Relaxed structures: Pm-3n V3Sn(110) on Pm-3m SrTiO3(110)

2 cells of V3Sn(110) on 3 of SrTiO3(110), with [1-10] along [1-11]; the film is strained by −3.0% and −3.0% in the plane and +3.8% along its normal. The learned potential PET-MAD placed the film on the substrate, for up to three pairs of terminations. DFT then relaxed up to 6 Å on each side of the interface, with the rest of the substrate held and the rest of the film rigid, and the same atoms of each slab alone.

The strained slab of Pm-3n V3Sn(110) alone (16 Sn and 48 V atoms), relaxed in r2SCAN+rVV10:
64
Lattice="3.902 5.5182 0 -7.804 5.5182 0 0 0 26.88" pbc="T T F"
V -2.384 2.95 6.707
V 2.321 5.467 6.708
V -6.285 5.708 6.707
V -1.58 8.222 6.708
V 1.925 2.815 7.603
V -0.041 4.205 7.603
V -1.976 5.574 7.602
V -3.943 6.963 7.603
V -0.515 1.46 7.993
V -4.418 4.219 7.992
V 0.438 6.939 7.997
V -3.463 9.697 7.997
Sn -2.042 3.44 9.301
Sn 1.966 4.959 9.3
Sn -5.943 6.199 9.301
Sn -1.937 7.718 9.3
V 0.471 2.855 10.231
V -0.544 5.546 10.228
V -3.431 5.614 10.232
V -4.447 8.306 10.228
V -0.037 0.057 11.128
V -1.992 1.44 11.127
V -3.939 2.816 11.128
V -5.894 4.199 11.127
V -1.516 4.177 11.889
V 1.436 4.213 11.887
V -5.417 6.936 11.889
V -2.466 6.972 11.888
Sn -0.04 2.125 12.873
Sn -3.942 4.884 12.873
Sn -0.039 6.266 12.877
Sn -3.941 9.025 12.877
V -2.461 2.839 13.846
V -6.363 5.598 13.846
V 2.383 5.553 13.848
V -1.519 8.312 13.848
V 1.91 2.814 14.68
V -0.043 4.194 14.681
V -1.992 5.573 14.68
V -3.945 6.954 14.681
V -0.517 1.457 15.522
V -4.419 4.216 15.522
V 0.434 6.937 15.522
V -3.468 9.696 15.522
Sn -1.992 3.509 16.454
Sn 1.908 4.881 16.45
Sn -5.894 6.268 16.454
Sn -1.994 7.64 16.45
V 0.463 2.845 17.472
V -0.546 5.55 17.472
V -3.439 5.604 17.472
V -4.448 8.309 17.472
V -0.045 0.058 18.207
V -1.99 1.434 18.203
V -3.947 2.817 18.207
V -5.892 4.193 18.203
V -1.552 4.132 19.091
V 1.477 4.262 19.088
V -5.455 6.891 19.091
V -2.425 7.021 19.088
Sn -0.059 2.103 20.119
Sn -3.961 4.862 20.119
Sn -0.018 6.286 20.119
Sn -3.92 9.045 20.119

The interface (63 O, 16 Sn, 21 Sr, 21 Ti and 48 V atoms), relaxed in r2SCAN+rVV10:
169
Lattice="3.902 5.5182 0 -7.804 5.5182 0 0 0 48" pbc="T T F"
O -5.85 4.438 6.871
O -1.948 4.438 6.871
O 1.954 4.438 6.871
O 0.002 2.602 7.777
O -3.9 8.12 7.777
O 0.002 8.12 7.777
Ti -1.95 3.034 7.9
Ti 1.952 3.034 7.9
Ti -1.95 8.552 7.9
Sr 0.002 0.075 7.954
Sr -3.901 5.593 7.954
Sr 0.001 5.593 7.954
O -5.852 6.721 9.19
O -1.95 6.721 9.19
O 1.952 6.721 9.19
O -1.952 3.964 9.45
O 1.951 3.964 9.45
O -1.952 9.482 9.45
Sr -3.901 2.793 10.724
Sr 0.001 2.793 10.724
O -3.902 5.501 10.685
O 0 5.502 10.685
Ti -5.851 5.583 10.677
Ti -1.949 5.583 10.677
Ti 1.953 5.583 10.677
Sr -3.901 8.312 10.724
O -3.902 11.02 10.685
O -1.951 1.38 12.07
O -5.853 4.139 12.07
O -1.951 4.139 12.07
O 1.951 4.139 12.07
O -5.853 6.898 12.07
O -1.951 6.898 12.07
Sr 0 0 13.45
O -3.902 2.759 13.45
Ti -1.951 2.759 13.45
O 0 2.759 13.45
Ti 1.951 2.759 13.45
Sr -3.902 5.518 13.45
Sr 0 5.518 13.45
O -3.902 8.277 13.45
Ti -1.951 8.277 13.45
O -1.951 1.38 14.829
O -5.853 4.139 14.829
O -1.951 4.139 14.829
O 1.951 4.139 14.829
O -5.853 6.898 14.829
O -1.951 6.898 14.829
O 0 0 16.209
Sr -3.902 2.759 16.209
Sr 0 2.759 16.209
Ti -5.853 5.518 16.209
O -3.902 5.518 16.209
Ti -1.951 5.518 16.209
O 0 5.518 16.209
Ti 1.951 5.518 16.209
Sr -3.902 8.277 16.209
O -1.951 1.38 17.588
O -5.853 4.139 17.588
O -1.951 4.139 17.588
O 1.951 4.139 17.588
O -5.853 6.898 17.588
O -1.951 6.898 17.588
Sr 0 0 18.968
O -3.902 2.759 18.968
Ti -1.951 2.759 18.968
O 0 2.759 18.968
Ti 1.951 2.759 18.968
Sr -3.902 5.518 18.968
Sr 0 5.518 18.968
O -3.902 8.277 18.968
Ti -1.951 8.277 18.968
O -5.843 4.177 20.319
O -1.971 1.394 20.408
O -1.947 4.117 20.426
O 1.94 4.138 20.392
O -5.838 6.946 20.404
O -1.955 6.912 20.402
O -0.004 0.032 21.685
Sr -3.899 2.765 21.674
Sr 0.017 2.76 21.715
Ti -5.837 5.506 21.656
Ti -1.958 5.542 21.739
Ti 1.959 5.497 21.704
Sr -3.914 8.261 21.723
O -3.913 5.505 21.767
O 0.006 5.523 21.771
O -2.033 9.638 23.009
O 1.966 4.142 23.206
O -1.992 6.849 23.161
O -1.933 4.217 23.314
O 2.016 6.845 23.268
O -5.884 6.855 23.25
O -3.937 2.784 24.233
Sr -7.68 5.479 24.227
Sr 0.058 5.471 24.309
O -3.916 8.206 24.43
Ti -1.903 8.328 24.379
Ti -1.935 2.749 24.468
Sr -3.981 5.545 24.474
O -0.018 2.828 24.593
Ti -5.806 8.225 24.557
O -5.854 4.266 25.709
O -2.436 2.679 26.313
O -5.911 7.21 26.261
Sn -1.656 6.78 26.746
Sn 2.59 4.762 26.838
V -2.554 9.507 27.391
V 0.725 1.07 27.606
V -2.965 3.848 27.731
V 1.074 6.803 27.667
V -5.058 7.854 28.107
V 0.824 3.922 28.707
V -1.122 5.239 28.823
V -3.237 6.526 28.8
V -0.63 8.038 29.095
V -5.44 5.232 29.161
V -1.54 2.491 29.357
V 3.214 5.326 29.405
Sn -3.073 8.752 30.216
Sn 0.927 1.779 30.292
Sn -3.12 4.426 30.413
Sn 0.834 6.06 30.375
V 2.322 3.933 31.248
V -0.581 3.874 31.258
V -4.476 6.601 31.288
V -1.674 6.614 31.261
V -1.067 1.124 32.099
V -6.951 5.241 32.095
V -3.052 2.491 32.201
V -5.068 3.877 32.151
V 0.376 5.289 32.949
V -3.526 8.048 32.949
V 1.318 2.483 32.951
V -2.584 5.242 32.951
Sn -1.104 3.198 33.923
Sn 2.8 4.579 33.919
Sn -5.006 5.957 33.923
Sn -1.102 7.338 33.919
V 0.376 1.152 34.895
V -3.526 3.911 34.895
V 1.32 6.624 34.892
V -2.582 9.383 34.892
V 0.847 3.895 35.676
V -1.094 5.268 35.675
V -3.055 6.654 35.676
V -4.996 8.027 35.675
V -1.584 2.518 36.56
V -5.486 5.277 36.56
V 3.274 5.251 36.586
V -0.628 8.01 36.586
Sn 0.874 1.854 37.472
Sn -3.028 4.613 37.472
Sn 0.83 5.933 37.482
Sn -3.072 8.693 37.482
V -0.602 3.908 38.559
V 2.315 3.897 38.643
V -4.504 6.667 38.559
V -1.587 6.656 38.643
V -1.102 1.15 39.214
V -3.031 2.516 39.214
V -5.004 3.909 39.214
V -6.933 5.275 39.214
V 1.256 2.387 40.096
V -2.646 5.146 40.096
V 0.362 5.279 40.088
V -3.539 8.039 40.088
Sn -1.139 3.139 41.213
Sn -5.041 5.898 41.213

The strained slab of Pm-3n V3Sn(110) alone (16 Sn and 48 V atoms), relaxed in r2SCAN+rVV10:
64
Lattice="3.902 5.5182 0 -7.804 5.5182 0 0 0 28" pbc="T T F"
Sn 2.7 4.452 6.686
Sn -1.202 7.21 6.686
V 0.348 1.122 7.806
V -3.545 3.875 7.805
V 1.175 6.431 7.787
V -2.726 9.19 7.787
V 0.787 3.928 8.688
V -1.097 5.257 8.698
V -3.116 6.688 8.689
V -4.999 8.016 8.699
V -1.618 2.54 9.179
V -5.52 5.301 9.179
V 3.263 5.288 9.299
V -0.64 8.048 9.299
Sn 0.789 1.804 10.411
Sn -3.113 4.563 10.41
Sn 0.86 6.029 10.439
Sn -3.042 8.788 10.439
V -0.641 3.92 11.353
V 2.275 3.89 11.361
V -1.627 6.648 11.36
V -4.543 6.678 11.353
V -1.121 1.164 12.231
V -3.073 2.545 12.227
V -5.022 3.923 12.23
V -6.975 5.304 12.227
V 1.295 2.513 13.03
V -2.607 5.272 13.03
V 0.353 5.319 13.027
V -3.549 8.078 13.027
Sn -1.127 3.228 14.002
Sn 2.777 4.609 13.998
Sn -5.029 5.987 14.002
Sn -1.125 7.368 13.998
V 0.353 1.182 14.973
V -3.549 3.941 14.973
V 1.297 6.654 14.971
V -2.605 9.413 14.971
V 0.824 3.925 15.755
V -1.117 5.298 15.753
V -3.078 6.684 15.755
V -5.019 8.057 15.753
V -1.607 2.547 16.639
V -5.509 5.307 16.639
V 3.251 5.281 16.664
V -0.651 8.04 16.664
Sn 0.851 1.884 17.551
Sn -3.051 4.643 17.551
Sn 0.807 5.963 17.561
Sn -3.095 8.722 17.561
V -0.625 3.937 18.637
V -4.527 6.696 18.637
V 2.292 3.926 18.722
V -1.61 6.685 18.722
V -1.125 1.179 19.292
V -3.054 2.546 19.293
V -5.027 3.939 19.292
V -6.956 5.305 19.293
V 1.233 2.417 20.175
V -2.669 5.176 20.175
V 0.34 5.309 20.167
V -3.562 8.068 20.167
Sn -1.162 3.169 21.292
Sn -5.064 5.928 21.292
